Relaxed structures: PbMn2I6

In PbMn2I6, every Mn atom was replaced by Cr or Fe. Each began in the structure of PbMn2I6, and the atoms and the lattice relaxed within its symmetry.

PbMn2I6 (C2/m), spin-polarized, relaxed in optB88-vdW (SIESTA):
{"group": "C2/m", "cell": {"a": 18.226, "b": 4.246, "c": 8.807, "beta": 101.69}, "sites": [["I", "4i", 0.006, 0.5, 0.2791], ["I", "4i", 0.1675, 0, 0.5732], ["I", "4i", 0.1804, 0, 0.1152], ["Mn", "4i", 0.1694, 0.5, 0.3421], ["Pb", "2a", 0, 0, 0]]}

PbCr2I6 (C2/m), spin-polarized, unstable to distortion according to a learned potential, relaxed in rVV10 (our DFT code):
{"group": "C2/m", "cell": {"a": 17.485, "b": 4.303, "c": 8.848, "beta": 100.62}, "sites": [["Cr", "4i", 0.1714, 0.5, 0.3407], ["I", "4i", 0.0063, 0.5, 0.2776], ["I", "4i", 0.1663, 0, 0.5703], ["I", "4i", 0.1857, 0, 0.1208], ["Pb", "2a", 0, 0, 0]]}

PbFe2I6 (C2/m), spin-polarized, relaxed in rVV10 (our DFT code):
{"group": "C2/m", "cell": {"a": 17.555, "b": 4.265, "c": 8.831, "beta": 101.36}, "sites": [["Fe", "4i", 0.1724, 0.5, 0.34], ["I", "4i", 0.0059, 0.5, 0.278], ["I", "4i", 0.1659, 0, 0.5648], ["I", "4i", 0.1851, 0, 0.1255], ["Pb", "2a", 0, 0, 0]]}

PbFe2I6 (C2/m), spin-polarized, relaxed in optB88-vdW (SIESTA):
{"group": "C2/m", "cell": {"a": 17.787, "b": 4.175, "c": 8.853, "beta": 101.49}, "sites": [["Fe", "4i", 0.174, 0.5, 0.3495], ["I", "4i", 0.0074, 0.5, 0.2799], ["I", "4i", 0.1661, 0, 0.5677], ["I", "4i", 0.1834, 0, 0.1277], ["Pb", "2a", 0, 0, 0]]}

PbFe2I6 (C2/m), held on the lattice of PbMn2I6, spin-polarized, relaxed in r2SCAN+rVV10 (our DFT code):
{"group": "C2/m", "cell": {"a": 18.303, "b": 4.231, "c": 8.75, "beta": 102.04}, "sites": [["Fe", "4i", 0.1727, 0.5, 0.3416], ["I", "4i", 0.0133, 0.5, 0.28], ["I", "4i", 0.1714, 0, 0.5689], ["I", "4i", 0.1781, 0, 0.1221], ["Pb", "2a", 0, 0, 0]]}

PbFe2I6 (C2/m), held on the lattice of PbMn2I6, spin-polarized, relaxed in rVV10 (our DFT code):
{"group": "C2/m", "cell": {"a": 18.168, "b": 4.271, "c": 8.77, "beta": 101.03}, "sites": [["Fe", "4i", 0.1731, 0.5, 0.3406], ["I", "4i", 0.0113, 0.5, 0.2826], ["I", "4i", 0.1696, 0, 0.57], ["I", "4i", 0.1807, 0, 0.1214], ["Pb", "2a", 0, 0, 0]]}
